Relaxed structures from a DFT study of SiO adsorbed on Si-terminated C54-TiSi2(111)

They can include metastable forms and reference structures, such as a clean host or a free molecule. Learned potentials proposed many of the starting structures, and made any amorphous part.

A slab (OSi49Ti24), relaxed in rev-vdW-DF2 with the first 30 atoms held:
74
Lattice="11.8869 0 0 -3.2621 11.4608 0 0 0 22.5" pbc="T T F"
Si 0.07 2.651 6
Si 6.014 2.651 6
Si 2.945 6.471 6
Si 8.889 6.471 6
Si -0.123 10.292 6
Si 5.82 10.292 6
Si 3.042 1.896 6.934
Si 8.986 1.896 6.934
Si -0.026 5.716 6.934
Si 5.917 5.716 6.934
Si 2.849 9.536 6.934
Si 8.792 9.536 6.934
Ti 5.072 0.384 7.256
Ti 11.016 0.384 7.256
Ti 2.004 4.204 7.256
Ti 7.947 4.204 7.256
Ti -1.065 8.024 7.256
Ti 4.879 8.024 7.256
Ti -0.968 3.448 8.19
Ti 4.975 3.448 8.19
Ti 1.907 7.269 8.19
Ti 7.85 7.269 8.19
Ti -1.162 11.089 8.19
Ti 4.782 11.089 8.19
Si 1.062 1.936 8.512
Si 7.005 1.936 8.512
Si 3.937 5.757 8.512
Si 9.88 5.757 8.512
Si 0.868 9.577 8.512
Si 6.812 9.577 8.512
Si 9.94 1.22 9.444
Si 4.004 1.21 9.457
Si 0.928 5.018 9.458
Si 6.865 5.033 9.453
Si -2.129 8.845 9.459
Si 3.794 8.831 9.458
Si 2.919 3.45 9.748
Si 8.858 3.456 9.704
Si -0.139 7.265 9.726
Si 5.786 7.278 9.731
Si 2.735 11.085 9.723
Si 8.681 11.081 9.732
Si 5.88 2.697 10.539
Si 8.772 6.515 10.541
Si -0.216 10.339 10.512
Si -0.053 2.687 10.62
Si 2.811 6.509 10.554
Si 5.699 10.363 10.577
Ti 2.015 1.163 11.124
Ti 7.93 1.212 11.097
Ti -1.081 5.011 11.09
Ti 4.865 4.996 11.132
Ti 7.739 8.824 11.107
Ti 1.804 8.826 11.15
Ti 4.965 0.445 11.884
Ti 10.848 0.438 11.856
Ti 1.833 4.21 11.93
Ti 7.825 4.25 11.884
Ti -1.184 8.069 11.896
Ti 4.763 8.067 11.936
Si 9.834 2.774 12.227
Si 6.715 6.535 12.226
Si 3.814 2.726 12.286
Si 0.766 6.548 12.255
Si -2.351 10.332 12.347
Si 3.733 10.429 12.251
Si 6.162 2.612 12.895
Si 3.1 6.391 12.916
Si 9.043 6.422 12.906
Si 0.007 10.265 12.867
Si 6.078 10.101 12.963
Si 0.253 2.444 13.079
O 6.953 11.235 13.915
Si 0.015 0.181 14.24

A slab (OSi49Ti24), relaxed in rev-vdW-DF2 with the first 30 atoms held:
74
Lattice="11.8869 0 0 -3.2621 11.4608 0 0 0 22.5" pbc="T T F"
Si 0.07 2.651 6
Si 6.014 2.651 6
Si 2.945 6.471 6
Si 8.889 6.471 6
Si -0.123 10.292 6
Si 5.82 10.292 6
Si 3.042 1.896 6.934
Si 8.986 1.896 6.934
Si -0.026 5.716 6.934
Si 5.917 5.716 6.934
Si 2.849 9.536 6.934
Si 8.792 9.536 6.934
Ti 5.072 0.384 7.256
Ti 11.016 0.384 7.256
Ti 2.004 4.204 7.256
Ti 7.947 4.204 7.256
Ti -1.065 8.024 7.256
Ti 4.879 8.024 7.256
Ti -0.968 3.448 8.19
Ti 4.975 3.448 8.19
Ti 1.907 7.269 8.19
Ti 7.85 7.269 8.19
Ti -1.162 11.089 8.19
Ti 4.782 11.089 8.19
Si 1.062 1.936 8.512
Si 7.005 1.936 8.512
Si 3.937 5.757 8.512
Si 9.88 5.757 8.512
Si 0.868 9.577 8.512
Si 6.812 9.577 8.512
Si 0.926 5.03 9.45
Si 4 1.202 9.454
Si 9.933 1.214 9.453
Si 6.868 5.019 9.454
Si 3.811 8.849 9.452
Si -2.15 8.856 9.468
Si 2.924 3.437 9.733
Si 8.866 3.456 9.725
Si 5.771 7.241 9.71
Si -0.147 7.269 9.725
Si 2.746 11.095 9.734
Si 8.651 11.111 9.775
Si 5.898 2.693 10.528
Si 2.82 6.504 10.536
Si 8.764 6.506 10.533
Si 5.699 10.356 10.504
Si -0.038 2.725 10.618
Si -0.199 10.303 10.559
Ti 7.677 8.767 11.044
Ti 1.989 1.146 11.132
Ti 7.941 1.18 11.146
Ti -1.091 5.028 11.091
Ti 4.865 4.988 11.123
Ti 1.826 8.799 11.117
Ti 4.929 0.444 11.869
Ti 7.831 4.239 11.897
Ti 1.862 4.293 11.873
Ti -1.184 8.079 11.889
Ti 4.743 8.066 11.882
Ti 10.919 0.471 12.029
Si 9.861 2.768 12.24
Si 6.7 6.538 12.241
Si 3.766 2.737 12.286
Si 0.749 6.57 12.264
Si 3.568 10.373 12.284
Si -2.5 10.149 12.374
Si 5.88 10.242 12.844
Si 6.108 2.616 12.881
Si 3.086 6.423 12.895
Si 9.046 6.418 12.889
Si -0.192 10.545 12.974
Si 0.362 2.65 13.065
O 8.623 10.935 13.742
Si 1.296 0.641 13.937

A slab (OSi49Ti24), relaxed in rev-vdW-DF2 with the first 30 atoms held:
74
Lattice="11.8869 0 0 -3.2621 11.4608 0 0 0 22.5" pbc="T T F"
Si 0.07 2.651 6
Si 6.014 2.651 6
Si 2.945 6.471 6
Si 8.889 6.471 6
Si -0.123 10.292 6
Si 5.82 10.292 6
Si 3.042 1.896 6.934
Si 8.986 1.896 6.934
Si -0.026 5.716 6.934
Si 5.917 5.716 6.934
Si 2.849 9.536 6.934
Si 8.792 9.536 6.934
Ti 5.072 0.384 7.256
Ti 11.016 0.384 7.256
Ti 2.004 4.204 7.256
Ti 7.947 4.204 7.256
Ti -1.065 8.024 7.256
Ti 4.879 8.024 7.256
Ti -0.968 3.448 8.19
Ti 4.975 3.448 8.19
Ti 1.907 7.269 8.19
Ti 7.85 7.269 8.19
Ti -1.162 11.089 8.19
Ti 4.782 11.089 8.19
Si 1.062 1.936 8.512
Si 7.005 1.936 8.512
Si 3.937 5.757 8.512
Si 9.88 5.757 8.512
Si 0.868 9.577 8.512
Si 6.812 9.577 8.512
Si 0.954 5.034 9.444
Si -2.137 8.853 9.447
Si 3.992 1.197 9.46
Si 9.931 1.211 9.453
Si 6.872 5.037 9.46
Si 3.794 8.847 9.454
Si 2.934 3.445 9.738
Si 8.843 3.461 9.715
Si -0.155 7.267 9.731
Si 5.788 7.272 9.715
Si 2.723 11.093 9.729
Si 8.668 11.092 9.741
Si -0.028 2.682 10.528
Si 2.835 6.521 10.543
Si -0.263 10.31 10.522
Si 5.684 10.342 10.539
Si 5.871 2.698 10.554
Si 8.781 6.525 10.636
Ti 7.72 8.825 11.001
Ti 1.997 1.175 11.141
Ti 7.92 1.18 11.125
Ti -1.038 4.985 11.073
Ti 1.793 8.814 11.139
Ti 4.882 5.021 11.152
Ti 4.917 0.441 11.895
Ti 10.875 0.45 11.893
Ti 7.795 4.247 11.927
Ti 1.881 4.257 11.892
Ti 4.758 8.068 11.885
Ti -1.263 8.052 11.95
Si 9.776 2.722 12.159
Si 0.759 6.538 12.213
Si 3.61 10.373 12.242
Si 3.83 2.748 12.271
Si 6.898 6.649 12.251
Si -2.425 10.353 12.444
Si 0.212 2.614 12.893
Si 6.161 2.584 12.922
Si 3.082 6.435 12.906
Si -0.026 10.263 12.865
Si 5.937 10.286 12.905
Si 9.416 5.802 13.047
Si 8.402 8.488 13.711
O 9.769 7.316 13.765

A slab (OSi49Ti24), relaxed in rev-vdW-DF2 with the first 30 atoms held:
74
Lattice="11.8869 0 0 -3.2621 11.4608 0 0 0 22.5" pbc="T T F"
Si 0.07 2.651 6
Si 6.014 2.651 6
Si 2.945 6.471 6
Si 8.889 6.471 6
Si -0.123 10.292 6
Si 5.82 10.292 6
Si 3.042 1.896 6.934
Si 8.986 1.896 6.934
Si -0.026 5.716 6.934
Si 5.917 5.716 6.934
Si 2.849 9.536 6.934
Si 8.792 9.536 6.934
Ti 5.072 0.384 7.256
Ti 11.016 0.384 7.256
Ti 2.004 4.204 7.256
Ti 7.947 4.204 7.256
Ti -1.065 8.024 7.256
Ti 4.879 8.024 7.256
Ti -0.968 3.448 8.19
Ti 4.975 3.448 8.19
Ti 1.907 7.269 8.19
Ti 7.85 7.269 8.19
Ti -1.162 11.089 8.19
Ti 4.782 11.089 8.19
Si 1.062 1.936 8.512
Si 7.005 1.936 8.512
Si 3.937 5.757 8.512
Si 9.88 5.757 8.512
Si 0.868 9.577 8.512
Si 6.812 9.577 8.512
Si 0.942 5.026 9.447
Si 6.871 5.029 9.447
Si 3.789 8.866 9.448
Si 3.989 1.209 9.451
Si 9.938 1.206 9.464
Si -2.138 8.838 9.451
Si 2.915 3.441 9.72
Si 8.864 3.451 9.735
Si -0.143 7.27 9.732
Si 5.787 7.28 9.728
Si 2.72 11.105 9.713
Si 8.68 11.082 9.733
Si -0.046 2.679 10.537
Si 5.891 2.684 10.54
Si 2.833 6.538 10.535
Si -0.246 10.333 10.53
Si 5.677 10.34 10.593
Si 8.812 6.497 10.653
Ti 2.001 1.173 11.126
Ti 7.934 1.2 11.137
Ti -1.03 4.978 11.1
Ti 4.853 4.979 11.078
Ti 1.802 8.831 11.144
Ti 7.737 8.824 11.095
Ti 4.932 0.432 11.885
Ti 10.901 0.464 11.883
Ti 1.874 4.257 11.893
Ti 7.832 4.266 11.904
Ti -1.23 8.06 11.902
Ti 4.753 8.077 11.958
Si 6.718 6.488 12.136
Si 3.828 2.739 12.258
Si 9.779 2.769 12.271
Si 0.735 6.555 12.267
Si -2.362 10.368 12.296
Si 3.674 10.401 12.253
Si 0.227 2.611 12.894
Si 6.159 2.635 12.899
Si 3.068 6.408 12.892
Si -0.024 10.246 12.881
Si 5.971 10.374 13.029
Si 8.734 7.128 13.307
Si 6.361 8.181 13.941
O 7.88 7.923 14.597

A slab (OSi49Ti24), relaxed in rev-vdW-DF2 with the first 30 atoms held:
74
Lattice="11.8869 0 0 -3.2621 11.4608 0 0 0 22.5" pbc="T T F"
Si 0.07 2.651 6
Si 6.014 2.651 6
Si 2.945 6.471 6
Si 8.889 6.471 6
Si -0.123 10.292 6
Si 5.82 10.292 6
Si 3.042 1.896 6.934
Si 8.986 1.896 6.934
Si -0.026 5.716 6.934
Si 5.917 5.716 6.934
Si 2.849 9.536 6.934
Si 8.792 9.536 6.934
Ti 5.072 0.384 7.256
Ti 11.016 0.384 7.256
Ti 2.004 4.204 7.256
Ti 7.947 4.204 7.256
Ti -1.065 8.024 7.256
Ti 4.879 8.024 7.256
Ti -0.968 3.448 8.19
Ti 4.975 3.448 8.19
Ti 1.907 7.269 8.19
Ti 7.85 7.269 8.19
Ti -1.162 11.089 8.19
Ti 4.782 11.089 8.19
Si 1.062 1.936 8.512
Si 7.005 1.936 8.512
Si 3.937 5.757 8.512
Si 9.88 5.757 8.512
Si 0.868 9.577 8.512
Si 6.812 9.577 8.512
Si 9.931 1.203 9.445
Si 6.858 5.023 9.447
Si -2.114 8.853 9.448
Si 4.008 1.189 9.467
Si 0.948 5.027 9.459
Si 3.806 8.843 9.457
Si 2.928 3.434 9.736
Si 8.859 3.465 9.709
Si 5.775 7.268 9.692
Si 2.75 11.082 9.748
Si 8.663 11.092 9.729
Si -0.136 7.262 9.76
Si -0.039 2.689 10.534
Si 5.867 2.702 10.547
Si 2.826 6.521 10.541
Si -0.258 10.31 10.544
Si 8.814 6.508 10.612
Si 5.698 10.371 10.664
Ti 7.716 8.801 10.947
Ti 2.001 1.18 11.131
Ti 7.909 1.211 11.07
Ti -1.039 4.999 11.148
Ti 4.867 5.007 11.143
Ti 1.82 8.828 11.156
Ti 4.978 0.407 11.915
Ti 10.851 0.416 11.908
Ti 7.815 4.222 11.912
Ti 1.882 4.253 11.901
Ti -1.241 8.05 11.941
Ti 4.767 8.066 11.884
Si 6.849 6.585 12.104
Si 9.78 2.704 12.183
Si 3.847 2.725 12.252
Si 0.759 6.554 12.304
Si -2.357 10.374 12.29
Si 3.823 10.404 12.281
Si 0.212 2.592 12.895
Si 6.178 2.578 12.916
Si 3.096 6.423 12.899
Si 0.027 10.232 12.894
Si 9.275 5.975 13.079
Si 6.425 9.9 13.17
Si 8.44 8.207 13.352
O 7.393 9.007 14.366

A slab (OSi49Ti24), relaxed in rev-vdW-DF2 with the first 30 atoms held:
74
Lattice="11.8869 0 0 -3.2621 11.4608 0 0 0 22.5" pbc="T T F"
Si 0.07 2.651 6
Si 6.014 2.651 6
Si 2.945 6.471 6
Si 8.889 6.471 6
Si -0.123 10.292 6
Si 5.82 10.292 6
Si 3.042 1.896 6.934
Si 8.986 1.896 6.934
Si -0.026 5.716 6.934
Si 5.917 5.716 6.934
Si 2.849 9.536 6.934
Si 8.792 9.536 6.934
Ti 5.072 0.384 7.256
Ti 11.016 0.384 7.256
Ti 2.004 4.204 7.256
Ti 7.947 4.204 7.256
Ti -1.065 8.024 7.256
Ti 4.879 8.024 7.256
Ti -0.968 3.448 8.19
Ti 4.975 3.448 8.19
Ti 1.907 7.269 8.19
Ti 7.85 7.269 8.19
Ti -1.162 11.089 8.19
Ti 4.782 11.089 8.19
Si 1.062 1.936 8.512
Si 7.005 1.936 8.512
Si 3.937 5.757 8.512
Si 9.88 5.757 8.512
Si 0.868 9.577 8.512
Si 6.812 9.577 8.512
Si 3.984 1.202 9.447
Si 6.899 5.032 9.449
Si 3.795 8.843 9.445
Si 9.96 1.207 9.459
Si 0.932 5.023 9.457
Si -2.129 8.83 9.468
Si 2.9 3.448 9.692
Si -0.125 7.262 9.748
Si 5.788 7.271 9.729
Si 2.722 11.105 9.71
Si 8.679 11.074 9.736
Si 8.877 3.442 9.761
Si -0.049 2.7 10.541
Si 8.755 6.491 10.544
Si -0.269 10.343 10.547
Si 5.71 10.329 10.534
Si 5.938 2.688 10.611
Si 2.822 6.551 10.663
Ti 4.839 4.981 10.947
Ti 1.992 1.187 11.143
Ti 7.973 1.179 11.148
Ti 7.751 8.821 11.13
Ti 1.773 8.852 11.069
Ti -1.054 5.007 11.156
Ti 4.939 0.403 11.913
Ti 10.895 0.433 11.901
Ti 1.892 4.246 11.884
Ti 7.771 4.23 11.944
Ti -1.157 8.048 11.915
Ti 4.713 8.057 11.908
Si 3.974 2.765 12.103
Si 3.642 10.345 12.183
Si 9.771 2.734 12.305
Si 0.95 6.584 12.282
Si 6.656 6.556 12.29
Si -2.29 10.365 12.251
Si 0.222 2.603 12.898
Si 9.043 6.41 12.894
Si 0.04 10.219 12.917
Si 5.96 10.235 12.895
Si 6.4 2.154 13.078
Si 3.551 6.077 13.169
Si 5.57 4.39 13.353
O 4.52 5.188 14.366
